Relaxed structures from a DFT study of randomly placed Cl atoms on C sites in TaC (Fm-3m); 5.8 per 100 lattice sites, or 12% of the C sites

They can include metastable forms, forms that only their symmetry keeps from distorting, and reference structures, such as a clean host or a free molecule. Many lattices were held, and may come from another functional. Learned potentials proposed many of the starting structures, and made any amorphous part.

A periodic cell (92 C, 12 Cl and 104 Ta atoms), relaxed in PBEsol with the lattice free:
208
Lattice="6.7886 -9.0455 6.8126 -11.3149 -6.7747 0.0134 4.5373 -6.7713 -11.3486" pbc="T T T"
C -2.258 -13.582 -9.075
C 0.015 -11.403 -9.083
C -4.48 -11.297 -9.05
Ta -2.227 -11.327 -9.132
Ta 4.567 -9.082 -9.065
C -2.261 -9.008 -9.061
C -4.493 -15.818 -9.046
C -6.683 -13.528 -9.017
Ta -4.532 -13.543 -8.982
Ta 2.24 -11.311 -8.999
Ta -0.03 -9.315 -9.041
C 2.226 -8.988 -8.954
Ta 2.592 -6.705 -8.974
Ta -0.032 -13.533 -8.756
Ta -2.1 -18.013 -6.937
C 0.072 -18.129 -6.779
Ta -4.789 -15.872 -6.814
Ta 0.215 -15.909 -6.797
C 2.306 -15.821 -6.772
C -4.509 -13.564 -6.806
Ta 6.493 -13.54 -6.8
Ta -2.252 -13.243 -6.828
Cl -6.762 -11.296 -6.825
Ta -4.238 -11.274 -6.826
Ta -0.006 -11.272 -6.77
C 2.243 -11.282 -6.757
C 6.819 -11.314 -6.79
C -2.164 -11.156 -6.805
C 4.43 -9.132 -6.777
C -4.535 -9.049 -6.816
Ta -2.236 -9.014 -6.82
C 0.004 -9.006 -6.83
Ta 2.246 -9.03 -6.825
Ta 4.557 -7.053 -6.756
C 2.286 -6.749 -6.838
Ta 1.96 -4.513 -6.797
Cl -2.32 -15.675 -6.684
C -0.015 -13.587 -6.707
Ta 2.281 -13.556 -6.732
C 4.415 -13.534 -6.683
Ta 4.464 -11.275 -6.692
Ta -0.012 -6.781 -6.589
Ta 4.455 -15.782 -6.544
Cl -0.197 -20.313 -4.795
Ta 6.854 -15.833 -4.835
Ta 2.32 -6.755 -4.774
C -4.522 -6.781 -4.654
Ta -2.303 -6.746 -4.715
C -4.517 -15.811 -4.558
Ta -4.482 -13.566 -4.636
C -2.273 -13.589 -4.556
Ta -0.048 -13.629 -4.572
C -4.543 -11.318 -4.584
C 0.001 -11.304 -4.594
Ta 6.801 -11.255 -4.584
C -6.77 -9.073 -4.56
Ta -4.572 -9.102 -4.575
C -2.287 -9.018 -4.572
Ta 0.031 -9.035 -4.551
C -0.003 -6.768 -4.566
Ta 2.422 -20.283 -4.47
C -2.267 -18.117 -4.512
C 2.248 -18.075 -4.51
Ta 4.538 -18.041 -4.486
C 6.815 -17.968 -4.538
Ta -0.026 -17.847 -4.459
C -0.054 -15.772 -4.543
Ta 2.215 -15.824 -4.506
C 9.065 -15.756 -4.497
C 2.232 -13.559 -4.485
Ta 4.516 -13.578 -4.462
C 6.684 -13.576 -4.473
Ta -2.28 -11.293 -4.54
Ta 2.279 -11.308 -4.524
C 4.516 -11.286 -4.503
C 2.269 -9.01 -4.519
Ta 4.501 -9.001 -4.464
C 4.549 -6.774 -4.532
Ta 0.018 -4.455 -4.494
C 2.295 -4.526 -4.517
C 4.504 -15.815 -4.443
Ta -2.293 -15.868 -4.219
Ta -6.802 -11.342 -4.239
Ta 8.742 -13.565 -4.142
Ta -0.012 -11.337 -2.55
Ta -4.77 -6.722 -2.618
Ta 0.086 -20.298 -2.451
C 0.005 -9.024 -2.453
Ta -0.259 -6.725 -2.541
Ta -2.2 -4.769 -2.452
Ta -2.285 -9.36 -2.408
Ta 0.241 -2.159 -2.373
Ta -4.487 -15.878 -2.268
Ta 0.024 -15.808 -2.272
C 2.18 -15.81 -2.258
Ta 4.221 -15.809 -2.278
Cl 6.776 -15.827 -2.282
C -4.444 -13.583 -2.295
C -0.002 -13.552 -2.27
C -2.23 -11.407 -2.251
Ta -4.507 -11.309 -2.328
Ta 4.501 -11.259 -2.295
C 6.783 -11.21 -2.269
Ta 2.268 -9.324 -2.28
C -4.527 -9.021 -2.296
C 4.524 -9.012 -2.274
C -8.977 -8.939 -2.277
C -6.846 -6.783 -2.265
Ta 4.839 -6.818 -2.317
C 0.012 -4.45 -2.294
Ta -2.195 -18.088 -2.174
C 0.01 -18.073 -2.227
Ta 2.226 -18.133 -2.238
C -2.246 -15.816 -2.16
C 4.499 -13.562 -2.247
Ta -2.26 -13.522 -2.235
Ta 2.232 -13.476 -2.233
Ta 6.704 -13.232 -2.22
C 2.222 -11.365 -2.231
C -6.816 -11.327 -2.196
Ta -6.767 -9.007 -2.222
Cl 2.197 -6.77 -2.174
Ta 2.237 -4.237 -2.232
C 9.023 -13.559 -2.093
Cl -2.515 -6.998 -1.889
Ta -0.143 -8.905 -0.43
C 4.523 -15.813 -0.051
C 4.641 -11.296 -0.065
Ta -4.508 -9.309 -0.063
C -6.778 -9.027 -0.05
Ta 4.584 -9.018 -0.062
C 4.674 -6.791 -0.069
Ta -0.099 -4.229 -0.127
C -2.229 -18.094 0.031
Ta 0.014 -17.807 0
C -4.472 -15.812 -0.009
Ta -2.259 -15.817 -0.03
C 0.012 -15.796 -0.006
Ta 2.262 -15.81 0.031
Ta 0.011 -13.784 -0.03
Ta -4.463 -13.559 0.023
Ta 4.568 -13.608 -0.024
C 6.712 -13.564 0.006
C -2.21 -13.546 -0.009
C 2.253 -13.521 0.003
C -4.591 -11.389 -0.024
Ta -6.786 -11.322 -0.026
Ta -2.51 -11.307 0.019
Ta 2.568 -11.271 0.006
Ta 6.799 -11.246 0.013
Ta -9.049 -9.022 0.044
C -2.291 -9.045 -0.002
C 2.254 -9.029 -0.006
Ta -7.069 -6.78 0.024
Cl -4.491 -6.776 0.015
C -9.12 -6.745 0.022
Cl 0.284 -6.661 -0.025
C 2.237 -4.57 0.013
C -6.749 -4.535 0.019
C -2.278 -4.505 0.019
Ta -4.481 -4.237 -0.034
C -0.054 -2.219 -0.038
Ta 0.05 -0.196 0.024
Cl 0.041 -11.236 0.135
Ta 2.598 -6.869 0.385
Ta -2.009 -6.822 0.43
Ta -2.322 -2.16 0.365
Ta -6.756 -9.071 2.015
C -4.451 -13.572 2.141
Ta 4.598 -11.274 2.056
Cl 0.06 -9.051 2.111
Ta 4.617 -6.786 2.107
Ta -2.181 -18.097 2.22
Ta -4.473 -15.842 2.217
C -2.225 -15.818 2.244
Ta -2.173 -13.547 2.189
Ta 2.281 -13.479 2.214
C 4.534 -13.528 2.208
C -6.776 -11.301 2.226
C -2.195 -11.286 2.245
C -4.611 -9.019 2.24
C 4.695 -9.036 2.193
Ta -0.015 -15.786 2.257
C 0.031 -13.617 2.262
Ta -4.538 -11.306 2.282
C 2.286 -11.285 2.264
C 6.842 -11.293 2.26
Ta -2.543 -9.088 2.288
Ta 2.301 -4.5 2.316
C -0.006 -4.45 2.273
Ta 2.618 -9.112 2.351
C 2.249 -6.815 2.426
C -2.274 -6.828 2.476
Ta -0.034 -6.484 2.537
Ta 0.016 -11.571 2.611
Ta -4.226 -13.543 4.18
Ta 4.733 -9.121 4.402
Ta -2.251 -15.833 4.49
C -4.432 -15.74 4.524
C -2.183 -13.559 4.545
C 2.288 -13.564 4.539
Ta 1.98 -11.293 4.523
C 2.334 -9.042 4.466
Ta 0.005 -13.602 4.621
Ta -2.265 -11.308 4.575
Cl 4.451 -11.448 4.683
C -0.108 -11.287 4.693
Cl 4.434 -6.792 4.733

A periodic cell (92 C, 12 Cl and 104 Ta atoms), relaxed in PBEsol with the lattice free:
208
Lattice="-11.3693 -0.0716 -6.7255 -4.5198 9.018 9.0158 4.649 9.1075 -9.0405" pbc="T T T"
Ta -6.705 9.017 -15.731
C -6.67 9.06 -13.52
Ta -4.405 9.121 -13.538
Ta -2.134 9.03 -11.282
C -8.935 9.107 -11.269
Ta -6.605 9.081 -11.296
C -4.378 9.091 -11.269
C 0.101 9.066 -11.28
Ta -8.872 11.284 -11.272
C -6.649 11.332 -11.286
Ta -4.438 11.331 -11.251
C -6.502 6.927 -11.25
Ta -4.373 6.873 -11.248
Ta -8.582 7.033 -11.245
Ta -2.203 11.301 -9.238
C -6.622 4.45 -9.058
Ta -8.684 9.025 -9.052
Ta -6.676 11.341 -9.066
C -8.997 6.794 -9.038
Ta -6.673 6.781 -8.965
Ta -2.117 6.787 -8.986
C -4.394 6.886 -9.001
Ta -4.432 9.048 -8.987
C -6.621 9.065 -9.011
C -2.164 9.077 -8.99
C 2.396 9.118 -9.034
Ta 0.088 9.168 -9.007
C -8.82 11.297 -9.033
C -4.41 11.314 -8.995
Ta -8.882 13.565 -9
C -6.663 13.562 -9.027
Ta -8.71 4.625 -8.734
Ta 0.111 7.056 -6.951
C 0.077 9.223 -6.868
C -4.611 4.468 -6.788
Ta -2.55 4.475 -6.775
Ta -9.083 6.795 -6.773
Ta -4.557 6.766 -6.754
C -9.072 8.995 -6.805
Ta -6.779 8.958 -6.758
C -4.48 9.017 -6.754
Ta 2.427 9.097 -6.793
Ta -8.952 11.226 -6.771
C -6.781 11.259 -6.797
Ta -4.734 11.256 -6.786
Ta 0.453 11.448 -6.802
C 2.512 11.379 -6.816
Ta -11.166 13.547 -6.789
C -8.942 13.55 -6.783
Ta -6.702 13.587 -6.796
Ta -8.946 15.812 -6.784
C -11.368 2.17 -6.682
Ta -9.149 2.196 -6.71
C -9.084 4.499 -6.688
Ta -6.763 4.501 -6.723
C -2.205 6.671 -6.699
C -6.802 6.752 -6.745
C 2.405 6.847 -6.722
Ta -2.231 8.757 -6.696
Cl -2.123 11.41 -6.675
C -4.389 13.549 -6.716
C -11.206 15.805 -6.744
C -6.689 15.804 -6.732
C -6.844 2.2 -6.642
Ta -11.389 4.437 -6.583
Ta -11.325 9 -6.501
Ta 0.186 9.446 -4.838
Ta -11.254 11.247 -4.742
C -9.019 11.247 -4.633
Ta -6.785 11.193 -4.568
C 0.101 11.482 -4.554
Ta 0.453 13.603 -4.574
Ta -11.36 2.198 -4.482
C -9.105 2.214 -4.465
Ta -6.873 2.204 -4.456
Ta -9.087 4.443 -4.539
C -11.344 4.463 -4.464
C -6.901 4.475 -4.476
Ta -4.681 4.473 -4.493
C -2.582 4.498 -4.481
Cl 2.223 4.555 -4.526
Ta -0.633 4.996 -4.528
Ta -11.317 6.703 -4.525
C -9.099 6.726 -4.5
Ta -6.88 6.729 -4.53
C -4.727 6.7 -4.488
C -2.172 8.84 -4.464
Ta -9.112 8.987 -4.502
C -6.857 8.964 -4.518
Ta -4.641 8.962 -4.526
C -4.597 11.106 -4.547
Ta -4.729 13.186 -4.501
Cl -2.176 13.437 -4.527
C -11.116 13.515 -4.483
Ta -8.955 13.499 -4.549
C -6.755 13.542 -4.528
Cl -4.268 15.679 -4.532
Ta -11.133 15.831 -4.513
C -8.966 15.829 -4.522
Ta -6.928 15.834 -4.515
C -4.682 2.269 -4.403
Ta -2.652 6.773 -4.437
C -11.321 8.979 -4.387
Ta -2.486 10.858 -4.362
Cl 0.363 7.081 -4.347
Ta -8.78 11.292 -2.576
Cl 0.298 4.373 -2.428
Ta 0.49 11.625 -2.352
C -4.36 13.534 -2.355
C -6.83 2.208 -2.267
C -2.237 2.279 -2.267
C -9.089 4.453 -2.252
C -6.871 6.728 -2.264
Ta -2.628 8.779 -2.267
Cl -0.048 9.053 -2.293
Ta -4.706 11.214 -2.295
C -8.883 13.559 -2.253
C 0.164 13.685 -2.322
Ta -10.922 13.867 -2.253
C -6.629 15.826 -2.272
Ta 0.187 15.871 -2.283
C -2.155 15.957 -2.295
Ta -4.565 2.212 -2.239
C -13.501 4.454 -2.241
Ta -11.327 4.479 -2.234
Ta -6.87 4.478 -2.203
C -4.644 4.481 -2.221
Ta -2.533 4.513 -2.207
Ta -13.606 6.698 -2.201
C -11.338 6.659 -2.236
Ta -9.065 6.693 -2.23
Ta -4.677 6.708 -2.206
C -2.491 6.695 -2.197
Ta -11.281 8.708 -2.247
C -13.555 8.815 -2.197
C -4.69 8.949 -2.244
C -9.087 9.035 -2.237
Ta -6.848 8.969 -2.218
C -6.755 11.262 -2.248
Cl -11.305 11.382 -2.15
Cl -1.922 11.398 -2.181
Ta -6.715 13.603 -2.221
Ta 0.044 1.931 -2.044
Ta -0.323 6.592 -2.034
Ta -2.112 13.912 -2.033
Ta -4.422 15.879 -1.987
Ta -4.457 13.542 -0.226
C -9.087 6.619 -0.091
Cl -9.128 11.248 -0.058
C 0.104 11.328 -0.142
C -4.554 2.255 0.024
Ta -2.227 2.271 -0.039
Ta -9.07 4.451 0.025
C -6.814 4.481 -0.048
C -2.298 4.508 0.003
C -4.583 6.739 0.019
Ta -6.836 6.776 -0.022
Ta -2.303 6.775 0.031
C -0.009 6.785 0.037
Ta -9.11 8.722 -0.002
C -11.34 8.993 0.024
C -6.851 9.049 0.011
Ta -4.55 8.977 -0.001
C -2.233 9.006 -0.034
C -13.718 11.261 0.034
C -4.419 11.28 -0.034
C -6.714 13.537 0.025
C -2.11 13.59 -0.009
Ta -8.967 13.844 -0.022
C -4.374 15.853 0.044
Ta -2.093 15.909 0.033
Ta -4.576 4.454 0.058
C -13.576 6.681 0.052
Ta -11.326 6.693 0.06
Ta -13.55 8.904 0.1
Ta -6.502 11.306 0.081
Ta -11.642 11.179 0.329
Ta -2.296 11.206 0.253
Ta -6.823 4.81 2.005
Ta -9.123 6.744 1.995
Ta -1.788 13.662 2.016
Ta -4.439 10.927 2.119
Ta -2.217 4.554 2.206
C -4.494 8.906 2.249
Ta -6.902 9.019 2.249
Ta -2.152 8.956 2.235
C -4.55 4.524 2.263
C -6.838 6.846 2.292
Ta -4.498 6.771 2.27
C -2.232 6.755 2.259
C -13.599 8.948 2.315
Ta -11.292 8.928 2.316
C -9.088 8.995 2.254
C -6.737 11.295 2.279
Cl -4.279 13.535 2.307
C -2.194 11.352 2.373
Ta -9.103 11.233 2.512
C -4.39 6.734 4.513
Ta -6.472 7.035 4.509
Ta -4.425 8.894 4.514
C -11.33 8.95 4.544
C -6.765 9.082 4.518
Ta -9.1 9.174 4.531
Ta -2.374 10.904 4.531
Ta -7.074 11.225 4.534
Cl -4.627 11.66 4.452
C -4.499 8.906 6.791
Ta -6.844 9.016 6.777

A periodic cell (92 C, 12 Cl and 104 Ta atoms), relaxed in PBEsol with the lattice free:
208
Lattice="0.0056 -9.0561 9.053 -4.4728 9.0437 9.0378 -13.6222 -2.3074 -2.315" pbc="T T T"
Ta -11.506 -2.308 -0.154
Ta -13.649 -4.36 -0.053
C -11.495 -0.143 -0.067
C -13.674 -2.263 -0.044
C -9.156 -2.306 -0.037
Ta -6.733 -2.156 0.044
Ta -9.359 -0.321 0.026
C -2.244 0.002 0.013
Ta -13.695 -0.103 0.258
Ta -4.364 -0.087 0.328
C -13.63 -4.616 2.189
Ta -11.405 -4.561 2.246
C -9.079 -4.58 2.182
C -11.363 -2.39 2.206
Ta -9.042 -2.33 2.236
C -6.81 -2.29 2.179
Ta -11.314 -0.354 2.231
C -9.095 0.034 2.205
Ta -13.655 -2.371 2.258
Ta -4.55 -2.335 2.261
C -2.278 -2.294 2.282
C -13.577 -0.044 2.292
Ta -2.258 -0.001 2.285
C -2.291 2.222 2.254
Ta -4.55 2.252 2.31
Ta -13.613 -6.839 2.436
C -4.522 -0.043 2.379
Ta -6.785 -4.597 2.504
Ta -6.802 -0.023 2.455
Ta -8.767 2.28 2.522
Ta -6.832 -2.281 4.259
Ta -6.737 2.239 4.34
Ta -11.417 -6.917 4.444
C -9.102 -6.805 4.428
Ta -13.66 -4.588 4.443
C -11.343 -4.587 4.389
C -13.57 -2.317 4.4
Ta -13.583 0.003 4.445
C -13.574 2.218 4.405
C -13.622 -6.853 4.534
Ta -9.049 -4.478 4.481
C -2.254 -4.525 4.532
Ta -11.281 -2.297 4.475
C -9.038 -2.287 4.507
Ta -2.214 -2.28 4.483
C -15.742 -0.053 4.479
Ta -9.082 -0.067 4.48
C -11.317 -0.037 4.462
C -6.777 -0.03 4.547
Ta -4.481 -0.029 4.538
C -2.253 -0.03 4.539
Ta -15.829 2.216 4.466
C -4.516 2.239 4.537
Ta -2.277 2.22 4.533
Ta -13.632 4.427 4.467
C -15.853 4.468 4.458
C -11.319 4.501 4.494
Ta -8.994 4.515 4.514
C -6.766 4.523 4.527
Ta -4.492 4.503 4.546
C -2.325 4.507 4.518
C -6.805 -4.546 4.588
Ta -4.532 -4.49 4.553
C -4.534 -2.268 4.552
C -9.031 2.235 4.584
Ta -11.3 2.174 4.68
Ta -9.111 -6.803 6.436
Ta -11.327 -4.576 6.429
Ta -13.55 -2.324 6.452
Ta -11.376 4.517 6.505
C -11.391 -6.865 6.636
Ta -13.637 2.175 6.559
Cl -13.642 -9.142 6.686
Ta -11.119 -9.136 6.695
Ta -13.674 -6.554 6.687
Ta -6.897 -4.802 6.727
Ta -9.299 -2.294 6.739
C -13.561 -0.072 6.712
Ta -11.303 -0.052 6.721
C -9.042 -0.049 6.734
Ta -6.858 0.091 6.7
C -15.868 2.175 6.709
Ta -9.215 2.239 6.727
Ta -15.863 4.405 6.7
C -4.516 4.48 6.684
Ta -6.8 4.846 6.726
C -15.89 6.716 6.703
C -9.117 -9.074 6.751
C -6.822 -6.918 6.78
C -2.266 -6.804 6.797
Ta -4.503 -6.495 6.768
C -9.106 -4.572 6.805
Ta -2.221 -4.559 6.798
C -13.567 -4.481 6.767
C -4.524 -4.407 6.773
C -15.803 -2.315 6.75
C -11.382 -2.326 6.771
Cl -6.691 -2.297 6.778
Ta -4.193 -2.257 6.79
C -2.151 -2.266 6.783
Ta -15.829 -0.088 6.764
C -4.492 -0.035 6.776
Ta -2.216 0 6.79
C -11.358 2.237 6.828
Ta -4.182 2.151 6.754
Cl -6.627 2.421 6.818
C -9.082 4.425 6.805
C -13.602 4.462 6.766
Ta -9.074 6.503 6.793
C -11.292 6.779 6.782
Ta -11.73 -7.159 8.673
Ta -4.502 4.488 8.722
Cl -6.959 -8.845 8.895
Ta -13.628 0.129 8.941
C -13.769 -7.002 8.952
Cl -9.162 -6.782 9.031
C -4.517 -6.806 9.04
Ta -2.524 -6.813 9.02
Ta -13.907 -4.872 9.023
Cl -11.322 -4.668 9.028
C -2.256 -4.546 9.034
C -6.682 -4.352 9.017
Ta -4.498 -4.444 9.016
Cl -13.482 -2.362 9.027
Ta -16.099 -2.348 8.977
C -8.836 -2.16 9.002
C -4.474 -2.24 9.049
Ta -10.966 -2.055 9.014
C -15.827 -0.105 8.97
C -11.237 -0.059 8.997
C -6.687 0.02 9.026
Ta -4.5 -0.01 8.964
Ta -10.896 1.945 9.038
Ta -15.627 2.12 8.952
C -8.814 2.249 9.022
C -4.462 2.248 9.028
Cl -13.233 2.459 9.004
C -15.973 4.428 8.976
Cl -11.339 4.476 9.026
Ta -8.732 4.494 9.02
C -6.659 4.484 9.029
Ta -13.935 4.749 9
C -4.496 6.645 9.028
C -8.988 6.773 9.031
Ta -6.494 -6.468 9.053
Ta -8.743 -4.209 9.059
Ta -2.229 -2.199 9.069
Ta -8.853 -0.026 9.071
Ta -6.745 6.771 9.074
Ta -4.503 8.732 9.064
Ta -6.68 -2.192 9.356
Ta -6.666 2.236 9.355
Cl -11.257 -6.771 11.114
Ta -13.887 -6.814 11.249
C -6.699 -6.81 11.22
C -13.541 -4.575 11.227
C -15.809 -2.334 11.239
C -11.321 -2.211 11.244
Ta -15.786 -0.104 11.168
C -13.579 -0.062 11.219
C -8.979 0.009 11.241
C -15.859 2.181 11.21
C -11.282 2.238 11.234
C -9.052 -4.552 11.278
Ta -2.295 -4.624 11.258
Ta -15.866 -4.545 11.279
Ta -6.75 -4.544 11.337
C -4.518 -4.534 11.318
Ta -9.032 -2.29 11.294
C -2.323 -2.311 11.325
C -4.54 -0.125 11.312
Ta -11.376 -0.038 11.274
Ta -6.675 0.028 11.332
Ta -4.423 1.965 11.35
Ta -9.01 2.313 11.291
C -9.115 4.507 11.289
Cl -4.45 4.473 11.279
C -6.757 -2.259 11.411
Ta -4.464 -2.285 11.38
Ta -13.651 2.213 11.438
C -6.704 2.292 11.408
Ta -7.01 4.534 11.37
Ta -11.292 -4.255 11.556
Ta -13.577 -2.314 11.577
Ta -9.011 -0.019 13.26
C -11.3 -0.014 13.424
C -15.857 -0.086 13.488
Ta -13.604 -0.047 13.475
Ta -11.178 2.227 13.525
C -4.474 2.25 13.463
Ta -15.92 -2.301 13.562
C -13.586 -2.328 13.607
C -4.51 -2.282 13.588
Ta -11.204 -2.249 13.584
C -9.018 -2.24 13.591
Ta -6.814 -2.212 13.573
C -6.776 0.004 13.597
Ta -4.482 -0.02 13.58
C -9.009 2.23 13.582
Ta -6.811 2.243 13.568
Ta -11.593 -0.054 15.484
Ta -4.46 2.26 15.523
Ta -13.552 -2.354 15.741
Ta -4.462 -2.284 15.795
C -6.765 -2.135 15.838
Cl -9.097 0.019 15.899
Ta -6.469 -0.011 15.863
C -4.427 0.002 15.86
